Relaxed surfaces of AlRh4Fe5 (Amm2)

Miller indices refer to the conventional cell with roughly a = 3.0 Å, b = 4.2 Å, c = 20.9 Å. A slab's termination, or an adsorbate's site, needn't be the most stable one. Unless it was free, the lattice is the bulk crystal's, which may come from another functional.

A (001) slab (1 Al, 5 Fe and 4 Rh atoms, net moment 18.7 μB), relaxed in r2SCAN with the first 2 atoms held:
10
Lattice="2.9608 0 0 0 4.1995 0 0 0 22.7267" pbc="T T F"
Fe 0 0 11.36
Fe 1.48 2.1 11.37
Al 0 0 7.133
Rh 1.48 2.1 7.267
Rh 1.48 0 9.295
Fe 0 2.1 9.328
Fe 0 2.1 13.396
Rh 1.48 0 13.451
Rh 1.48 2.1 15.438
Fe 0 0 15.616

A (001) slab with O added as an adsorbate (4 Al, 20 Fe, 1 O and 16 Rh atoms, net moment 75.3 μB), relaxed in r2SCAN with the first 24 atoms held:
41
Lattice="5.9216 4.1995 0 -5.9216 4.1995 0 0 0 22.7267" pbc="T T F"
Al 0 0 5.883
Al -2.961 4.2 5.883
Al 0 4.2 5.883
Al 2.961 4.2 5.883
Rh -1.48 2.1 6.017
Rh 1.48 2.1 6.017
Rh -1.48 6.299 6.017
Rh 1.48 6.299 6.017
Rh -4.441 4.2 8.045
Rh -1.48 4.2 8.045
Rh 1.48 4.2 8.045
Rh 4.441 4.2 8.045
Fe -2.961 2.1 8.078
Fe 0 2.1 8.078
Fe 2.961 2.1 8.078
Fe 0 6.299 8.078
Fe 0 0 10.11
Fe -1.48 2.1 10.12
Fe 1.48 2.1 10.12
Fe -2.961 4.2 10.11
Fe 0 4.2 10.11
Fe 2.961 4.2 10.11
Fe -1.48 6.299 10.12
Fe 1.48 6.299 10.12
Fe -2.966 2.104 12.154
Fe 0.005 2.095 12.154
Rh -4.441 4.2 12.188
Rh -1.481 4.2 12.196
Rh 1.48 4.2 12.216
Rh 4.441 4.2 12.196
Fe -2.966 6.295 12.154
Fe 0.005 6.304 12.154
Rh -1.48 2.1 14.174
Rh 1.48 2.151 14.214
Rh 1.48 6.248 14.214
Rh -1.48 6.299 14.174
Fe -2.903 4.2 14.405
Fe -0.003 4.2 14.362
Fe 2.964 4.2 14.362
Fe 5.864 4.2 14.405
O -4.441 4.2 15.446

A (001) slab with O added as an adsorbate (4 Al, 20 Fe, 1 O and 16 Rh atoms, net moment 75.2 μB), relaxed in r2SCAN with the first 24 atoms held:
41
Lattice="5.9216 4.1995 0 -5.9216 4.1995 0 0 0 22.7267" pbc="T T F"
Al 0 0 5.883
Al -2.961 4.2 5.883
Al 0 4.2 5.883
Al 2.961 4.2 5.883
Rh -1.48 2.1 6.017
Rh 1.48 2.1 6.017
Rh -1.48 6.299 6.017
Rh 1.48 6.299 6.017
Rh -4.441 4.2 8.045
Rh -1.48 4.2 8.045
Rh 1.48 4.2 8.045
Rh 4.441 4.2 8.045
Fe -2.961 2.1 8.078
Fe 0 2.1 8.078
Fe 2.961 2.1 8.078
Fe 0 6.299 8.078
Fe 0 0 10.11
Fe -1.48 2.1 10.12
Fe 1.48 2.1 10.12
Fe -2.961 4.2 10.11
Fe 0 4.2 10.11
Fe 2.961 4.2 10.11
Fe -1.48 6.299 10.12
Fe 1.48 6.299 10.12
Fe -0.003 2.106 12.146
Fe 2.964 2.106 12.146
Fe -2.968 2.113 12.162
Rh -4.441 4.214 12.196
Rh -1.486 4.212 12.201
Rh 1.48 4.207 12.204
Rh 4.447 4.212 12.201
Fe 0.008 6.312 12.162
Rh -1.467 2.111 14.179
Rh 1.48 2.189 14.181
Rh 1.48 6.233 14.225
Rh -1.494 6.311 14.179
Fe -2.932 4.216 14.43
Fe -0.015 4.224 14.359
Fe 2.976 4.224 14.359
Fe 5.893 4.216 14.43
O -4.441 3.816 15.462

A (001) slab (4 Al, 20 Fe and 16 Rh atoms, net moment 74.5 μB), relaxed in r2SCAN with the first 24 atoms held:
40
Lattice="5.9216 4.1995 0 -5.9216 4.1995 0 0 0 22.7267" pbc="T T F"
Al 0 0 5.883
Al -2.961 4.2 5.883
Al 0 4.2 5.883
Al 2.961 4.2 5.883
Rh -1.48 2.1 6.017
Rh 1.48 2.1 6.017
Rh -1.48 6.299 6.017
Rh 1.48 6.299 6.017
Rh -4.441 4.2 8.045
Rh -1.48 4.2 8.045
Rh 1.48 4.2 8.045
Rh 4.441 4.2 8.045
Fe -2.961 2.1 8.078
Fe 0 2.1 8.078
Fe 2.961 2.1 8.078
Fe 0 6.299 8.078
Fe 0 0 10.11
Fe -1.48 2.1 10.12
Fe 1.48 2.1 10.12
Fe -2.961 4.2 10.11
Fe 0 4.2 10.11
Fe 2.961 4.2 10.11
Fe -1.48 6.299 10.12
Fe 1.48 6.299 10.12
Fe -2.961 2.106 12.146
Fe 0 2.105 12.146
Fe 2.961 2.105 12.146
Fe 0 6.305 12.146
Rh -4.441 4.205 12.201
Rh -1.48 4.205 12.201
Rh 1.48 4.205 12.202
Rh 4.441 4.205 12.201
Rh -1.48 2.104 14.186
Rh 1.48 2.105 14.187
Rh -1.481 6.304 14.186
Rh 1.48 6.303 14.187
Fe 0.002 0.004 14.365
Fe -2.963 4.204 14.365
Fe -0.001 4.204 14.367
Fe 2.962 4.204 14.367
